Relaxed structures from a DFT study of Si on Al's site at the antiphase boundary on (112) in NiAl (Pm-3m)

They can include metastable forms and reference structures, such as a clean host or a free molecule. Learned potentials proposed many of the starting structures, and made any amorphous part.

A guest at one site (Al83Ni84Si), relaxed in r2SCAN:
168
Lattice="8.1003 0 0 0 9.9208 0 -2.0251 -2.4997 24.6949" pbc="T T T"
Al 2.025 0.84 0.51
Al 6.075 0.84 0.51
Ni 2.024 3.321 0.515
Ni 6.075 3.321 0.516
Al 2.025 5.8 0.509
Al 6.076 5.801 0.509
Ni 2.025 8.281 0.512
Ni 6.075 8.281 0.512
Ni 0 1.665 1.682
Ni 4.05 1.666 1.683
Al 0 4.146 1.682
Al 4.05 4.147 1.68
Ni 0 6.628 1.681
Ni 4.05 6.627 1.677
Al 0 9.108 1.68
Al 4.05 9.108 1.679
Al 2.026 7.455 2.847
Al 6.075 7.455 2.847
Ni 2.026 0.015 2.853
Ni 6.075 0.015 2.853
Al 2.025 2.493 2.852
Al 6.076 2.493 2.853
Ni 2.025 4.975 2.852
Ni 6.076 4.976 2.853
Al 0 0.84 4.024
Al 4.05 0.842 4.026
Ni 0 3.315 4.02
Ni 4.05 3.317 4.017
Al 0 5.8 4.021
Al 4.05 5.802 4.017
Ni 0.001 8.276 4.014
Ni 4.051 8.28 4.013
Ni 2.024 1.675 5.2
Ni 6.077 1.675 5.2
Al 2.025 4.153 5.186
Al 6.076 4.153 5.186
Ni 2.026 6.634 5.186
Ni 6.075 6.634 5.185
Al 2.027 9.116 5.188
Al 6.075 9.116 5.188
Ni 0 0.02 6.361
Ni 4.051 0.031 6.373
Al 0 2.492 6.381
Al 4.05 2.502 6.37
Ni 0 4.978 6.361
Ni 4.05 4.991 6.355
Al 0 7.455 6.365
Al 4.051 7.465 6.36
Al 2.021 0.855 7.541
Al 6.079 0.855 7.541
Ni 2.025 3.343 7.513
Ni 6.076 3.343 7.513
Al 2.024 5.819 7.52
Al 6.077 5.819 7.519
Ni 2.03 8.296 7.511
Ni 6.071 8.296 7.511
Al 0 -0.847 8.687
Al 4.05 -0.82 8.718
Ni 4.05 1.661 8.741
Al 0 4.115 8.71
Al 4.05 4.139 8.697
Ni 0 6.608 8.748
Ni 4.05 6.637 8.725
Ni 0 1.638 8.8
Al 2.046 2.603 9.845
Al 6.055 2.603 9.845
Ni 2.03 5.048 9.803
Ni 6.07 5.048 9.802
Al 2.029 7.54 9.842
Al 6.073 7.54 9.842
Ni 1.982 0.089 9.857
Ni 6.117 0.089 9.856
Si -0.001 0.602 10.94
Al 4.05 0.678 11.001
Al 0 5.58 10.996
Al 4.05 5.637 10.982
Ni 0 2.951 11.145
Ni 4.05 3.149 11.123
Ni 0.001 8.136 11.097
Ni 4.051 8.099 11.113
Ni 6.111 4.275 12.249
Ni 2.025 -0.68 12.273
Ni 6.075 -0.68 12.272
Ni 1.989 4.275 12.25
Al 1.982 1.781 12.377
Al 6.118 1.781 12.377
Al 2.017 6.751 12.379
Al 6.083 6.751 12.379
Al 0 -0.053 13.507
Al 4.05 -0.102 13.532
Ni 4.05 2.396 13.539
Al 4.05 4.85 13.51
Ni 0 2.482 13.618
Al 0 4.902 13.552
Ni 0 7.414 13.55
Ni 4.05 7.366 13.552
Ni 2.019 0.819 14.634
Ni 6.081 0.819 14.634
Ni 2.035 5.781 14.639
Ni 6.065 5.782 14.639
Al 2.035 3.313 14.67
Al 6.065 3.314 14.67
Al 2.025 8.273 14.667
Al 6.075 8.273 14.667
Al 4.05 1.625 15.841
Al 0 6.594 15.842
Al 4.05 6.587 15.847
Ni 4.05 -0.858 15.862
Ni 0 -0.849 15.853
Al 0 1.629 15.86
Ni 0 4.109 15.871
Ni 4.05 4.106 15.858
Al 2.025 -0.016 17.008
Al 6.075 -0.016 17.009
Ni 2.03 2.457 17.016
Ni 6.07 2.457 17.016
Al 2.026 4.945 17.01
Al 6.073 4.945 17.01
Ni 2.025 7.419 17.012
Ni 6.074 7.42 17.013
Al 0 -1.671 18.185
Al 4.05 -1.67 18.189
Ni 0 0.808 18.187
Ni 4.049 0.81 18.183
Al 0 3.289 18.192
Al 4.05 3.291 18.189
Ni -0.001 5.767 18.176
Ni 4.05 5.771 18.187
Ni 2.024 -0.833 19.36
Ni 6.076 -0.833 19.361
Al 2.025 1.643 19.356
Al 6.075 1.643 19.356
Ni 2.026 4.128 19.362
Ni 6.074 4.127 19.362
Al 2.023 6.604 19.353
Al 6.076 6.604 19.353
Al 0 -0.009 20.528
Al 4.05 -0.009 20.526
Ni 0 2.47 20.526
Ni 4.05 2.471 20.525
Al -0.001 4.952 20.525
Al 4.05 4.952 20.528
Ni 0 7.431 20.524
Ni 4.05 7.431 20.523
Al 2.025 -1.662 21.696
Al 6.075 -1.662 21.697
Ni 2.025 0.818 21.698
Ni 6.075 0.818 21.697
Al 2.025 3.298 21.697
Al 6.075 3.298 21.697
Ni 2.024 5.78 21.695
Ni 6.076 5.78 21.696
Ni 0 -0.837 22.865
Ni 4.05 -0.837 22.862
Al 0 1.644 22.868
Al 4.05 1.644 22.868
Ni 0 4.123 22.862
Ni 4.05 4.124 22.863
Al 0 6.605 22.866
Al 4.05 6.605 22.866
Al 2.026 -0.008 24.037
Al 6.075 -0.008 24.037
Ni 2.025 2.472 24.036
Ni 6.075 2.472 24.036
Al 2.025 4.953 24.034
Al 6.075 4.952 24.036
Ni 2.025 7.433 24.035
Ni 6.075 7.432 24.035

A guest at one site (Al83Ni84Si), relaxed in r2SCAN:
168
Lattice="8.1003 0 0 0 9.9208 0 -2.0251 -2.4997 24.6949" pbc="T T T"
Al 2.025 0.84 0.511
Al 6.075 0.84 0.509
Ni 2.025 3.32 0.515
Ni 6.075 3.321 0.514
Al 2.025 5.799 0.512
Al 6.075 5.8 0.51
Ni 2.025 8.281 0.517
Ni 6.075 8.282 0.514
Ni 0 1.666 1.681
Ni 4.051 1.666 1.68
Al 0.001 4.146 1.681
Al 4.05 4.146 1.68
Ni 0 6.626 1.682
Ni 4.051 6.626 1.681
Al 0 9.106 1.681
Al 4.051 9.107 1.681
Al 6.076 7.454 2.848
Ni 2.025 0.009 2.853
Ni 6.076 0.016 2.851
Al 2.025 2.49 2.852
Al 6.076 2.493 2.851
Ni 2.025 4.971 2.857
Ni 6.075 4.973 2.85
Al 2.026 7.45 2.852
Al 0.001 0.839 4.023
Al 4.05 0.839 4.022
Ni 0.001 3.316 4.017
Ni 4.05 3.316 4.017
Al 0 5.799 4.021
Al 4.05 5.799 4.021
Ni -0.001 8.273 4.015
Ni 4.051 8.274 4.015
Ni 2.026 1.668 5.193
Ni 6.076 1.677 5.195
Al 2.026 4.146 5.197
Al 6.076 4.156 5.186
Ni 2.026 6.624 5.198
Ni 6.076 6.638 5.189
Al 2.025 9.106 5.189
Al 6.076 9.118 5.184
Ni -0.004 0.023 6.363
Ni 4.055 0.023 6.363
Al 0.001 2.498 6.368
Al 4.05 2.498 6.367
Ni 0 4.991 6.358
Ni 4.051 4.991 6.359
Al 0 7.461 6.369
Al 4.051 7.461 6.369
Al 2.025 0.832 7.508
Al 6.075 0.873 7.536
Ni 6.076 3.344 7.512
Al 2.025 5.799 7.544
Al 6.075 5.833 7.523
Ni 2.026 8.276 7.524
Ni 6.076 8.325 7.511
Ni 2.026 3.311 7.554
Al 0.006 -0.831 8.711
Al 4.045 -0.83 8.71
Al -0.019 4.136 8.687
Al 4.07 4.136 8.687
Ni 0.007 6.623 8.743
Ni 4.044 6.624 8.742
Ni 0.035 1.669 8.766
Ni 4.016 1.669 8.765
Ni 2.025 0.133 9.821
Ni 6.075 0.093 9.811
Si 2.026 2.533 9.767
Ni 2.026 4.87 9.825
Ni 6.075 5.063 9.81
Al 6.076 7.557 9.848
Al 6.076 2.605 9.871
Al 2.025 7.526 9.853
Al -0.015 0.636 11.01
Al 4.064 0.639 11.01
Ni 0.133 3.115 11.045
Ni 3.918 3.118 11.045
Al 0.02 5.614 10.988
Al 4.03 5.616 10.988
Ni 0.011 8.068 11.121
Ni 4.04 8.07 11.121
Ni 6.076 4.231 12.227
Ni 6.075 -0.687 12.263
Ni 2.025 -0.649 12.263
Al 2.025 1.822 12.335
Ni 2.024 4.343 12.316
Al 6.076 1.773 12.393
Al 6.076 6.732 12.375
Al 2.024 6.787 12.402
Al 0.001 -0.086 13.543
Al 4.049 -0.087 13.543
Ni 0 2.433 13.527
Ni 4.049 2.431 13.527
Al -0.013 4.882 13.538
Al 4.063 4.881 13.537
Ni -0.011 7.391 13.569
Ni 4.061 7.39 13.567
Ni 2.025 0.838 14.626
Ni 6.075 0.82 14.647
Ni 6.074 5.778 14.645
Al 2.025 3.319 14.664
Al 6.075 3.309 14.663
Ni 2.025 5.789 14.652
Al 2.025 8.284 14.677
Al 6.075 8.271 14.676
Al 0.001 1.633 15.837
Al 4.049 1.634 15.837
Ni -0.005 -0.853 15.87
Ni 4.054 -0.854 15.869
Ni -0.004 4.107 15.862
Ni 4.054 4.107 15.861
Al -0.002 6.591 15.854
Al 4.051 6.591 15.854
Al 2.025 -0.012 17.005
Al 6.075 -0.013 17.014
Ni 2.025 2.461 17.007
Ni 6.075 2.459 17.011
Al 2.025 4.945 17.012
Al 6.075 4.945 17.013
Ni 2.025 7.419 17.015
Ni 6.075 7.422 17.027
Al 0.001 -1.669 18.194
Al 4.048 -1.668 18.193
Ni 0.001 0.811 18.18
Ni 4.048 0.812 18.18
Al 0 3.291 18.188
Al 4.049 3.291 18.188
Ni -0.002 5.772 18.189
Ni 4.051 5.773 18.189
Ni 2.025 -0.83 19.362
Ni 6.075 -0.833 19.364
Al 2.025 1.646 19.352
Al 6.075 1.644 19.354
Ni 2.025 4.129 19.362
Ni 6.075 4.128 19.363
Al 2.025 6.605 19.357
Al 6.075 6.604 19.361
Al 0 -0.008 20.526
Al 4.049 -0.007 20.526
Ni 0 2.47 20.524
Ni 4.05 2.471 20.524
Al 0 4.951 20.529
Al 4.049 4.951 20.529
Ni 0 7.431 20.528
Ni 4.049 7.432 20.527
Al 2.025 -1.661 21.698
Al 6.075 -1.663 21.699
Ni 2.025 0.82 21.696
Ni 6.075 0.818 21.695
Al 2.025 3.299 21.697
Al 6.075 3.297 21.698
Ni 2.025 5.779 21.699
Ni 6.075 5.778 21.699
Ni 0 -0.838 22.862
Ni 4.05 -0.837 22.863
Al -0.001 1.644 22.868
Al 4.05 1.644 22.867
Ni 0 4.124 22.865
Ni 4.05 4.124 22.865
Al 0 6.604 22.87
Al 4.05 6.604 22.869
Al 2.025 -0.007 24.036
Al 6.075 -0.008 24.036
Ni 2.025 2.473 24.036
Ni 6.076 2.472 24.038
Al 2.025 4.953 24.037
Al 6.075 4.952 24.038
Ni 2.025 7.433 24.037
Ni 6.076 7.432 24.037

A guest at one site (Al83Ni84Si), relaxed in r2SCAN:
168
Lattice="8.1003 0 0 0 9.9208 0 -2.0251 -2.4997 24.6949" pbc="T T T"
Al 2.025 0.837 0.513
Al 6.076 0.837 0.513
Ni 2.025 3.319 0.514
Ni 6.075 3.319 0.514
Al 2.026 5.799 0.509
Al 6.075 5.799 0.509
Ni 2.026 8.28 0.516
Ni 6.074 8.28 0.516
Ni 0 1.659 1.687
Ni 4.05 1.663 1.68
Al 0 4.14 1.68
Al 4.05 4.145 1.676
Ni 0 6.618 1.68
Ni 4.05 6.625 1.679
Al 0 9.101 1.682
Al 4.05 9.104 1.686
Al 2.025 2.487 2.848
Al 6.076 2.487 2.848
Ni 2.027 4.967 2.848
Ni 6.074 4.967 2.847
Ni 2.022 0.008 2.859
Ni 6.078 0.008 2.859
Al 2.027 7.448 2.851
Al 6.074 7.448 2.851
Al 0 0.823 4.039
Al 4.05 0.836 4.021
Ni 0 3.3 4.016
Ni 4.051 3.318 4.007
Al 0 5.788 4.018
Al 4.051 5.799 4.02
Ni 0 8.264 4.013
Ni 4.051 8.274 4.028
Ni 2.025 1.67 5.186
Ni 6.077 1.67 5.187
Al 2.027 4.149 5.183
Al 6.074 4.148 5.183
Ni 2.028 6.627 5.192
Ni 6.073 6.627 5.192
Al 2.021 9.106 5.195
Al 6.08 9.106 5.195
Al 0 7.434 6.347
Ni 0 -0.012 6.442
Ni 4.05 0.02 6.356
Al 0 2.482 6.365
Al 4.05 2.501 6.357
Ni 0 4.965 6.358
Ni 4.05 4.993 6.361
Al 4.05 7.463 6.382
Al 2.044 0.86 7.513
Al 6.057 0.86 7.513
Ni 2.021 3.335 7.507
Ni 6.08 3.334 7.507
Al 2.021 5.809 7.527
Al 6.079 5.809 7.527
Ni 1.963 8.313 7.546
Ni 6.138 8.312 7.545
Si 0 -0.852 8.718
Al 4.05 -0.859 8.696
Ni 0 1.582 8.727
Ni 4.05 1.636 8.73
Al 0 4.112 8.699
Al 4.051 4.105 8.7
Ni 4.051 6.591 8.736
Ni 0 6.674 8.732
Ni 1.97 0.003 9.772
Ni 6.131 0.002 9.772
Al 2.022 2.539 9.834
Al 6.079 2.538 9.834
Ni 2.015 4.989 9.809
Ni 6.086 4.989 9.809
Al 2.042 7.494 9.849
Al 6.059 7.494 9.848
Al 4.05 0.632 10.963
Al 0 0.685 11.006
Al 0 5.645 10.986
Al 4.05 5.595 10.988
Ni 0 8.13 11.044
Ni 4.051 3.097 11.105
Ni 0 3.151 11.089
Ni 4.051 8.069 11.119
Ni 2.024 -0.654 12.258
Ni 6.076 -0.654 12.258
Ni 2.034 4.302 12.268
Ni 6.066 4.302 12.268
Al 2.043 1.814 12.388
Al 6.058 1.815 12.388
Al 2.04 6.77 12.391
Al 6.061 6.77 12.391
Al 0 -0.075 13.536
Al 4.05 -0.067 13.529
Ni 0 2.431 13.545
Al 0 4.882 13.528
Al 4.05 4.895 13.545
Ni 0 7.398 13.529
Ni 4.05 2.454 13.576
Ni 4.05 7.409 13.577
Ni 2.024 0.835 14.642
Ni 6.075 0.835 14.642
Ni 2.02 5.797 14.645
Ni 6.079 5.797 14.645
Al 2.021 3.328 14.675
Al 6.079 3.328 14.675
Al 2.021 8.289 14.671
Al 6.079 8.289 14.671
Al 0 1.644 15.846
Al 0 6.606 15.841
Ni 0 -0.84 15.866
Ni 4.05 -0.843 15.862
Al 4.05 1.639 15.853
Ni -0.001 4.123 15.865
Ni 4.05 4.116 15.872
Al 4.05 6.6 15.855
Al 2.025 -0.005 17.012
Al 6.075 -0.005 17.012
Ni 2.023 2.469 17.019
Ni 6.077 2.469 17.019
Al 2.024 4.956 17.013
Al 6.076 4.955 17.014
Ni 2.022 7.43 17.016
Ni 6.078 7.43 17.016
Al 0 -1.659 18.191
Al 4.05 -1.663 18.191
Ni -0.001 0.822 18.186
Ni 4.05 0.816 18.187
Al 0 3.301 18.191
Al 4.05 3.297 18.194
Ni -0.001 5.783 18.187
Ni 4.05 5.777 18.188
Ni 2.025 -0.826 19.363
Ni 6.075 -0.827 19.363
Al 2.025 1.65 19.358
Al 6.075 1.649 19.358
Ni 2.024 4.134 19.364
Ni 6.075 4.134 19.365
Al 2.025 6.611 19.357
Al 6.075 6.611 19.357
Al -0.001 -0.004 20.529
Al 4.05 -0.005 20.53
Ni 0 2.476 20.526
Ni 4.05 2.474 20.528
Al 0 4.957 20.529
Al 4.05 4.956 20.53
Ni 0 7.436 20.526
Ni 4.05 7.434 20.527
Al 2.025 -1.659 21.699
Al 6.075 -1.659 21.699
Ni 2.025 0.822 21.699
Ni 6.075 0.821 21.7
Al 2.025 3.301 21.698
Al 6.075 3.301 21.699
Ni 2.025 5.782 21.698
Ni 6.075 5.781 21.698
Ni 0 -0.835 22.866
Ni 4.051 -0.836 22.867
Al 0 1.646 22.868
Al 4.05 1.645 22.869
Ni 0.001 4.126 22.864
Ni 4.05 4.125 22.865
Al 0 6.607 22.869
Al 4.05 6.606 22.869
Al 2.025 -0.008 24.037
Al 6.075 -0.009 24.039
Ni 2.025 2.474 24.035
Ni 6.075 2.473 24.039
Al 2.025 4.954 24.037
Al 6.075 4.953 24.037
Ni 2.025 7.433 24.04
Ni 6.075 7.432 24.039

A guest at one site (Al83Ni84Si), relaxed in r2SCAN:
168
Lattice="8.1003 0 0 0 9.9208 0 -2.0251 -2.4997 24.6949" pbc="T T T"
Si 2.025 0.838 0.508
Al 6.075 0.837 0.509
Ni 2.025 3.24 0.513
Ni 6.075 3.321 0.511
Al 2.025 5.798 0.509
Al 6.075 5.798 0.509
Ni 6.075 8.276 0.516
Ni 2.025 8.358 0.514
Ni 0.059 1.634 1.64
Ni 3.992 1.634 1.641
Al 0.004 4.133 1.674
Al 4.046 4.133 1.674
Ni 0.005 6.61 1.679
Ni 4.045 6.61 1.678
Al -0.018 9.084 1.69
Al 4.069 9.084 1.69
Ni 2.025 0.035 2.773
Al 6.076 2.469 2.829
Ni 6.076 4.945 2.848
Ni 2.025 4.975 2.844
Al 2.025 7.453 2.841
Ni 6.076 -0.001 2.851
Al 2.025 2.502 2.865
Al 6.076 7.431 2.852
Al 0.004 0.83 4.009
Al 4.047 0.83 4.009
Ni -0.003 3.306 4.009
Ni 4.054 3.306 4.009
Al -0.001 5.788 4.018
Al 4.051 5.788 4.018
Ni 0.002 8.262 4.014
Ni 4.049 8.262 4.014
Ni 2.025 1.668 5.186
Ni 6.076 1.659 5.176
Al 2.026 4.15 5.184
Al 6.076 4.138 5.183
Ni 2.026 6.635 5.184
Ni 6.076 6.615 5.194
Al 2.025 9.113 5.164
Al 6.076 9.1 5.181
Ni 0.003 0.013 6.349
Ni 4.048 0.013 6.349
Al 0 2.487 6.359
Al 4.051 2.487 6.359
Ni -0.001 4.976 6.361
Ni 4.051 4.977 6.361
Al 0 7.448 6.362
Al 4.051 7.448 6.362
Al 2.025 0.844 7.52
Al 6.075 0.839 7.519
Ni 2.025 3.329 7.508
Ni 6.076 3.32 7.509
Al 2.025 5.806 7.522
Al 6.075 5.799 7.528
Ni 2.025 8.289 7.501
Ni 6.076 8.283 7.507
Al 0 -0.846 8.697
Al 4.05 -0.846 8.697
Ni -0.001 1.645 8.729
Ni 4.051 1.645 8.728
Al 0 4.112 8.701
Al 4.051 4.113 8.701
Ni 0 6.604 8.73
Ni 4.051 6.605 8.73
Ni 2.025 0.041 9.808
Ni 6.075 0.04 9.811
Al 2.025 2.554 9.838
Al 6.075 2.551 9.839
Ni 2.025 5.001 9.809
Ni 6.075 4.999 9.816
Al 2.025 7.515 9.835
Al 6.076 7.514 9.838
Al 0.001 0.664 10.987
Al 4.049 0.665 10.988
Al 0.002 5.625 10.989
Al 4.048 5.626 10.988
Ni -0.001 3.133 11.107
Ni 4.051 3.134 11.106
Ni 0 8.094 11.104
Ni 4.05 8.095 11.103
Ni 2.025 -0.654 12.268
Ni 6.075 -0.657 12.27
Ni 2.024 4.307 12.269
Ni 6.075 4.303 12.273
Al 2.024 1.815 12.388
Al 6.076 1.812 12.388
Al 2.025 6.776 12.387
Al 6.075 6.773 12.387
Al 0 -0.074 13.538
Al 4.05 -0.073 13.538
Al 0 4.886 13.538
Al 4.049 4.887 13.537
Ni -0.001 2.439 13.566
Ni 4.05 2.439 13.563
Ni -0.001 7.399 13.562
Ni 4.05 7.4 13.561
Ni 2.025 0.836 14.647
Ni 6.075 0.834 14.648
Ni 2.025 5.796 14.645
Ni 6.075 5.795 14.646
Al 2.025 3.327 14.676
Al 6.075 3.326 14.676
Al 2.025 8.288 14.676
Al 6.075 8.287 14.676
Ni -0.001 -0.844 15.871
Ni 4.05 -0.843 15.871
Al 0 1.638 15.855
Al 4.05 1.64 15.853
Ni -0.001 4.117 15.871
Ni 4.05 4.119 15.867
Al 0 6.6 15.853
Al 4.05 6.601 15.852
Al 2.024 -0.007 17.018
Al 6.075 -0.008 17.018
Ni 2.025 2.468 17.021
Ni 6.074 2.467 17.02
Al 2.025 4.955 17.014
Al 6.075 4.954 17.015
Ni 2.026 7.428 17.021
Ni 6.074 7.428 17.021
Al 0 -1.665 18.197
Al 4.05 -1.661 18.2
Ni 0 0.814 18.196
Ni 4.05 0.819 18.189
Al 0 3.295 18.195
Al 4.05 3.3 18.191
Ni 0 5.774 18.189
Ni 4.05 5.781 18.187
Ni 2.022 -0.826 19.373
Ni 6.077 -0.827 19.373
Al 2.025 1.649 19.359
Al 6.075 1.649 19.359
Ni 2.026 4.131 19.362
Ni 6.074 4.131 19.362
Al 2.026 6.61 19.362
Al 6.074 6.61 19.362
Al 0 -0.013 20.549
Al 4.05 0 20.532
Ni 0 2.464 20.532
Ni 4.05 2.484 20.523
Al 0 4.95 20.529
Al 4.05 4.962 20.53
Ni 0 7.431 20.53
Ni 4.05 7.44 20.54
Al 2.022 -1.658 21.709
Al 6.079 -1.658 21.709
Ni 2.024 0.829 21.697
Ni 6.076 0.828 21.697
Al 2.026 3.306 21.699
Al 6.074 3.306 21.699
Ni 2.028 5.784 21.701
Ni 6.072 5.784 21.702
Ni 0 -0.862 22.942
Ni 4.05 -0.827 22.864
Al 0 1.639 22.875
Al 4.05 1.662 22.864
Ni 0 4.118 22.869
Ni 4.05 4.148 22.866
Al 0 6.59 22.851
Al 4.05 6.623 22.886
Al 2.044 0.01 24.025
Al 6.057 0.01 24.025
Ni 2.02 2.484 24.036
Ni 6.08 2.483 24.036
Al 2.021 4.961 24.04
Al 6.08 4.961 24.04
Ni -1.966 7.46 24.075
Ni 1.966 7.46 24.075

A guest at one site (Al83Ni84Si), relaxed in r2SCAN:
168
Lattice="8.1003 0 0 0 9.9208 0 -2.0251 -2.4997 24.6949" pbc="T T T"
Al 2.007 0.817 0.52
Al 6.094 0.818 0.52
Ni 2.084 3.289 0.474
Ni 6.016 3.29 0.474
Al 2.029 5.788 0.505
Al 6.071 5.788 0.505
Ni 2.03 8.266 0.513
Ni 6.07 8.266 0.513
Ni 4.05 1.688 1.602
Ni 0 1.652 1.679
Al 0 4.123 1.66
Al 4.05 4.157 1.696
Ni 0 6.598 1.677
Ni 4.05 6.628 1.673
Al 0 9.085 1.683
Al 4.05 9.108 1.672
Al 2.029 2.484 2.837
Al 6.072 2.484 2.837
Ni 2.022 4.965 2.846
Ni 6.079 4.965 2.846
Al 2.025 7.441 2.847
Al 6.076 7.441 2.847
Ni 2.026 -0.001 2.851
Ni 6.074 -0.001 2.851
Al 0 0.828 4.016
Al 4.05 0.84 3.999
Ni 0 3.303 3.999
Ni 4.05 3.312 4.009
Al 0 5.786 4.018
Al 4.05 5.798 4.019
Ni 0 8.26 4.017
Ni 4.05 8.279 4.008
Ni 2.028 1.663 5.18
Ni 6.073 1.663 5.18
Al 2.024 4.143 5.18
Al 6.077 4.143 5.18
Ni 2.024 6.626 5.191
Ni 6.077 6.626 5.191
Al 2.025 9.104 5.182
Al 6.076 9.104 5.182
Ni 0 0.013 6.357
Ni 4.051 0.017 6.35
Al 0 2.486 6.356
Al 4.05 2.489 6.358
Ni 0 4.971 6.359
Ni 4.051 4.978 6.358
Al 0 7.446 6.365
Al 4.05 7.451 6.361
Al 2.026 0.842 7.521
Al 6.075 0.842 7.521
Ni 2.025 3.324 7.507
Ni 6.076 3.323 7.507
Al 2.025 5.801 7.525
Al 6.076 5.801 7.525
Ni 2.025 8.284 7.507
Ni 6.076 8.284 7.507
Al 0 -0.847 8.7
Al 4.05 -0.846 8.698
Ni 0 1.645 8.728
Ni 4.05 1.646 8.728
Al 0 4.112 8.701
Al 4.051 4.113 8.7
Ni 0 6.604 8.732
Ni 4.05 6.605 8.729
Ni 2.025 0.041 9.81
Ni 6.075 0.041 9.81
Al 2.025 2.553 9.839
Al 6.075 2.553 9.839
Ni 2.025 5 9.814
Ni 6.076 5.001 9.814
Al 2.026 7.514 9.839
Al 6.075 7.514 9.838
Al 0 0.666 10.988
Al 4.05 0.666 10.987
Al 0 5.626 10.99
Al 4.05 5.627 10.988
Ni 0 3.135 11.108
Ni 4.05 3.135 11.108
Ni 0 8.096 11.105
Ni 4.051 8.096 11.105
Ni 2.025 -0.654 12.269
Ni 6.075 -0.654 12.269
Ni 2.025 4.306 12.272
Ni 6.075 4.306 12.272
Al 2.025 1.815 12.389
Al 6.075 1.815 12.389
Al 2.025 6.775 12.388
Al 6.075 6.775 12.387
Al 0 -0.072 13.538
Al 4.05 -0.072 13.538
Al 0 4.887 13.539
Al 4.05 4.888 13.538
Ni 0 2.44 13.567
Ni 4.05 2.441 13.567
Ni 0 7.401 13.563
Ni 4.05 7.402 13.563
Ni 2.025 0.835 14.649
Ni 6.075 0.836 14.649
Ni 2.025 5.797 14.648
Ni 6.075 5.798 14.645
Al 2.025 3.327 14.679
Al 6.075 3.328 14.677
Al 2.025 8.289 14.677
Al 6.075 8.29 14.676
Ni -0.001 -0.842 15.87
Ni 4.051 -0.843 15.87
Al 0 1.639 15.856
Al 4.05 1.639 15.856
Ni -0.001 4.118 15.87
Ni 4.05 4.118 15.87
Al 0 6.601 15.852
Al 4.05 6.601 15.852
Al 2.025 -0.008 17.018
Al 6.075 -0.005 17.021
Ni 2.025 2.465 17.027
Ni 6.075 2.469 17.02
Al 2.025 4.951 17.016
Al 6.075 4.956 17.012
Ni 2.025 7.424 17.019
Ni 6.075 7.431 17.018
Al -0.001 -1.662 18.197
Al 4.051 -1.662 18.197
Ni 0.002 0.818 18.196
Ni 4.047 0.818 18.196
Al 0 3.298 18.194
Al 4.05 3.298 18.194
Ni -0.001 5.776 18.185
Ni 4.051 5.776 18.186
Ni 2.025 -0.831 19.368
Ni 6.075 -0.822 19.378
Al 2.025 1.641 19.378
Al 6.075 1.654 19.361
Ni 2.025 4.123 19.369
Ni 6.075 4.142 19.36
Al 2.025 6.604 19.358
Al 6.075 6.616 19.359
Al 0.003 -0.003 20.54
Al 4.047 -0.003 20.54
Ni 0.001 2.482 20.526
Ni 4.049 2.482 20.526
Al -0.001 4.961 20.53
Al 4.051 4.961 20.53
Ni -0.003 7.437 20.531
Ni 4.053 7.437 20.53
Al 2.025 -1.676 21.681
Al 6.075 -1.642 21.717
Ni 6.075 0.829 21.698
Al 2.025 3.294 21.705
Al 6.075 3.317 21.694
Ni 2.025 5.774 21.704
Ni 6.075 5.804 21.7
Ni 2.025 0.793 21.775
Ni 0.059 -0.809 22.903
Ni 3.992 -0.808 22.903
Al -0.018 1.663 22.857
Al 4.068 1.664 22.857
Ni 0.005 4.136 22.864
Ni 4.045 4.136 22.864
Al 0.004 6.614 22.872
Al 4.046 6.614 22.872
Ni 2.025 -2.411 24.036
Si 2.025 -0.009 24.036
Al 6.075 -0.009 24.036
Ni 2.025 2.393 24.036
Ni 6.075 2.473 24.033
Al 2.025 4.951 24.036
Al 6.075 4.951 24.036
Ni 6.075 7.429 24.039
